Relaxed structures: Na2GeBr4

In Na2GeBr4, a fraction x of the Br atoms was replaced by Cl. Every composition used one cell of 7 atoms with 4 of these sites, and the atoms and the lattice relaxed.

Na2GeBr4 (Cmmm), relaxed in HSE06 (our DFT code):
{"group": "Cmmm", "cell": {"a": 8.556, "b": 12.004, "c": 4.138}, "sites": [["Br", "4g", 0.2272, 0.5, 0], ["Br", "4j", 0, 0.2648, 0.5], ["Ge", "2c", 0, 0.5, 0.5], ["Na", "4e", 0.25, 0.25, 0]]}

Na2GeBr4 (Cmmm), relaxed in revTPSS (VASP):
{"group": "Cmmm", "cell": {"a": 8.429, "b": 11.83, "c": 4.093}, "sites": [["Br", "4g", 0.2326, 0.5, 0], ["Br", "4j", 0, 0.2616, 0.5], ["Ge", "2c", 0, 0.5, 0.5], ["Na", "4e", 0.25, 0.25, 0]]}

Na2GeBr4 (Cmmm), relaxed in TM (VASP):
{"group": "Cmmm", "cell": {"a": 8.244, "b": 11.694, "c": 4.059}, "sites": [["Br", "4g", 0.2389, 0.5, 0], ["Br", "4j", 0, 0.2592, 0.5], ["Ge", "2c", 0, 0.5, 0.5], ["Na", "4e", 0.25, 0.25, 0]]}

Na2GeBr4 (Cmmm), relaxed in HISS (our DFT code):
{"group": "Cmmm", "cell": {"a": 8.518, "b": 11.967, "c": 4.124}, "sites": [["Br", "4g", 0.2274, 0.5, 0], ["Br", "4j", 0, 0.2649, 0.5], ["Ge", "2c", 0, 0.5, 0.5], ["Na", "4e", 0.25, 0.25, 0]]}

Na2GeBr3Cl (Amm2), unstable to distortion according to a learned potential, relaxed in PBEsol (our DFT code):
{"group": "Amm2", "cell": {"a": 4.046, "b": 11.488, "c": 8.532}, "sites": [["Br", "2a", 0, 0, 0.7288], ["Br", "4e", 0.5, 0.2432, 0.495], ["Cl", "2a", 0, 0, 0.2916], ["Ge", "2b", 0.5, 0, 0.5029], ["Na", "4d", 0, 0.2392, 0.2433]]}

Na2GeBr3Cl (Amm2), unstable to distortion according to a learned potential, relaxed in r2SCAN (our DFT code):
{"group": "Amm2", "cell": {"a": 4.086, "b": 11.529, "c": 8.508}, "sites": [["Br", "2a", 0, 0, 0.7306], ["Br", "4e", 0.5, 0.2444, 0.4956], ["Cl", "2a", 0, 0, 0.2877], ["Ge", "2b", 0.5, 0, 0.5028], ["Na", "4d", 0, 0.2391, 0.2439]]}

Na2GeBr3Cl (Amm2), unstable to distortion according to a learned potential, relaxed in revTPSS (VASP):
{"group": "Amm2", "cell": {"a": 4.072, "b": 11.461, "c": 8.466}, "sites": [["Br", "2a", 0, 0, 0.7314], ["Br", "4e", 0.5, 0.2454, 0.4956], ["Cl", "2a", 0, 0, 0.2874], ["Ge", "2b", 0.5, 0, 0.5015], ["Na", "4d", 0, 0.24, 0.2443]]}

Na2GeBr3Cl (Amm2), unstable to distortion according to a learned potential, relaxed in HISS (our DFT code):
{"group": "Amm2", "cell": {"a": 4.095, "b": 11.609, "c": 8.579}, "sites": [["Br", "2a", 0, 0, 0.7265], ["Br", "4e", 0.5, 0.2415, 0.4956], ["Cl", "2a", 0, 0, 0.2922], ["Ge", "2b", 0.5, 0, 0.5032], ["Na", "4d", 0, 0.2383, 0.2435]]}

Na2GeBr3Cl (Amm2), unstable to distortion according to a learned potential, relaxed in LDA (SIESTA):
{"group": "Amm2", "cell": {"a": 3.98, "b": 11.081, "c": 8.146}, "sites": [["Br", "2a", 0, 0, 0.7477], ["Br", "4e", 0.5, 0.2481, 0.9913], ["Cl", "2a", 0, 0, 0.2842], ["Ge", "2b", 0.5, 0, 0.5073], ["Na", "4d", 0, 0.2387, 0.2391]]}

Na2GeBr2Cl2 (Cmmm), relaxed in PBEsol (our DFT code):
{"group": "Cmmm", "cell": {"a": 7.886, "b": 11.883, "c": 3.956}, "sites": [["Br", "4g", 0.2495, 0, 0], ["Cl", "4j", 0, 0.2753, 0.5], ["Ge", "2c", 0, 0.5, 0.5], ["Na", "4e", 0.25, 0.25, 0]]}

Na2GeBr2Cl2 (Cmmm), relaxed in LDA (GPAW):
{"group": "Cmmm", "cell": {"a": 7.642, "b": 11.55, "c": 3.877}, "sites": [["Br", "4g", 0.2416, 0, 0], ["Cl", "4j", 0, 0.2715, 0.5], ["Ge", "2c", 0, 0.5, 0.5], ["Na", "4e", 0.25, 0.25, 0]]}

Na2GeBr2Cl2 (Cmmm), relaxed in revTPSS (VASP):
{"group": "Cmmm", "cell": {"a": 7.885, "b": 11.849, "c": 3.963}, "sites": [["Br", "4g", 0.2469, 0, 0], ["Cl", "4j", 0, 0.2733, 0.5], ["Ge", "2c", 0, 0.5, 0.5], ["Na", "4e", 0.25, 0.25, 0]]}

Na2GeBr2Cl2 (Cmmm), relaxed in TM (VASP):
{"group": "Cmmm", "cell": {"a": 7.867, "b": 11.713, "c": 3.913}, "sites": [["Br", "4g", 0.2445, 0, 0], ["Cl", "4j", 0, 0.2707, 0.5], ["Ge", "2c", 0, 0.5, 0.5], ["Na", "4e", 0.25, 0.25, 0]]}

Na2GeBr2Cl2 (Cmmm), relaxed in HISS (our DFT code):
{"group": "Cmmm", "cell": {"a": 7.949, "b": 12.0, "c": 3.999}, "sites": [["Br", "4g", 0.2477, 0.5, 0], ["Cl", "4j", 0, 0.2763, 0.5], ["Ge", "2c", 0, 0.5, 0.5], ["Na", "4e", 0.25, 0.25, 0]]}

Na2GeBrCl3 (Amm2), relaxed in PBEsol (our DFT code):
{"group": "Amm2", "cell": {"a": 3.932, "b": 11.591, "c": 7.914}, "sites": [["Br", "2a", 0, 0, 0.248], ["Cl", "2a", 0, 0, 0.728], ["Cl", "4e", 0.5, 0.2295, 0.5053], ["Ge", "2b", 0.5, 0, 0.4964], ["Na", "4d", 0, 0.24, 0.7585]]}

Na2GeBrCl3 (Amm2), relaxed in r2SCAN (our DFT code):
{"group": "Amm2", "cell": {"a": 3.959, "b": 11.61, "c": 7.906}, "sites": [["Br", "2a", 0, 0, 0.2462], ["Cl", "2a", 0, 0, 0.7315], ["Cl", "4e", 0.5, 0.2311, 0.5049], ["Ge", "2b", 0.5, 0, 0.4964], ["Na", "4d", 0, 0.2399, 0.758]]}

Na2GeBrCl3 (Amm2), relaxed in revTPSS (VASP):
{"group": "Amm2", "cell": {"a": 3.942, "b": 11.558, "c": 7.89}, "sites": [["Br", "2a", 0, 0, 0.2444], ["Cl", "2a", 0, 0, 0.7308], ["Cl", "4e", 0.5, 0.2315, 0.5058], ["Ge", "2b", 0.5, 0, 0.4958], ["Na", "4d", 0, 0.2402, 0.7587]]}

Na2GeBrCl3 (Amm2), relaxed in HISS (our DFT code):
{"group": "Amm2", "cell": {"a": 3.975, "b": 11.707, "c": 7.961}, "sites": [["Br", "2a", 0, 0, 0.2507], ["Cl", "2a", 0, 0, 0.7267], ["Cl", "4e", 0.5, 0.2283, 0.5048], ["Ge", "2b", 0.5, 0, 0.4961], ["Na", "4d", 0, 0.2392, 0.7585]]}

Na2GeBrCl3 (Amm2), relaxed in LDA (SIESTA):
{"group": "Amm2", "cell": {"a": 3.856, "b": 11.207, "c": 7.587}, "sites": [["Br", "2a", 0, 0, 0.2282], ["Cl", "2a", 0, 0, 0.7372], ["Cl", "4e", 0.5, 0.2366, 0.5089], ["Ge", "2b", 0.5, 0, 0.492], ["Na", "4d", 0, 0.2397, 0.7624]]}

Na2GeCl4 (Cmmm), unstable to distortion according to a learned potential, relaxed in PBEsol (our DFT code):
{"group": "Cmmm", "cell": {"a": 7.999, "b": 11.276, "c": 3.903}, "sites": [["Cl", "4g", 0.228, 0.5, 0], ["Cl", "4j", 0, 0.2648, 0.5], ["Ge", "2c", 0, 0.5, 0.5], ["Na", "4e", 0.25, 0.25, 0]]}

Na2GeCl4 (Cmmm), unstable to distortion according to a learned potential, relaxed in r2SCAN (our DFT code):
{"group": "Cmmm", "cell": {"a": 7.965, "b": 11.287, "c": 3.929}, "sites": [["Cl", "4g", 0.2313, 0.5, 0], ["Cl", "4j", 0, 0.2632, 0.5], ["Ge", "2c", 0, 0.5, 0.5], ["Na", "4e", 0.25, 0.25, 0]]}

Na2GeCl4 (Cmmm), unstable to distortion according to a learned potential, relaxed in LDA (GPAW):
{"group": "Cmmm", "cell": {"a": 7.703, "b": 10.95, "c": 3.826}, "sites": [["Cl", "4g", 0.2363, 0.5, 0], ["Cl", "4j", 0, 0.2603, 0.5], ["Ge", "2c", 0, 0.5, 0.5], ["Na", "4e", 0.25, 0.25, 0]]}

Na2GeCl4 (Cmmm), unstable to distortion according to a learned potential, relaxed in revTPSS (VASP):
{"group": "Cmmm", "cell": {"a": 7.937, "b": 11.245, "c": 3.915}, "sites": [["Cl", "4g", 0.2321, 0.5, 0], ["Cl", "4j", 0, 0.2626, 0.5], ["Ge", "2c", 0, 0.5, 0.5], ["Na", "4e", 0.25, 0.25, 0]]}

Na2GeCl4 (Cmmm), unstable to distortion according to a learned potential, relaxed in TM (VASP):
{"group": "Cmmm", "cell": {"a": 7.909, "b": 11.126, "c": 3.88}, "sites": [["Cl", "4g", 0.2347, 0.5, 0], ["Cl", "4j", 0, 0.2603, 0.5], ["Ge", "2c", 0, 0.5, 0.5], ["Na", "4e", 0.25, 0.25, 0]]}

Na2GeCl4 (Cmmm), unstable to distortion according to a learned potential, relaxed in HISS (our DFT code):
{"group": "Cmmm", "cell": {"a": 8.029, "b": 11.38, "c": 3.948}, "sites": [["Cl", "4g", 0.2264, 0.5, 0], ["Cl", "4j", 0, 0.266, 0.5], ["Ge", "2c", 0, 0.5, 0.5], ["Na", "4e", 0.25, 0.25, 0]]}
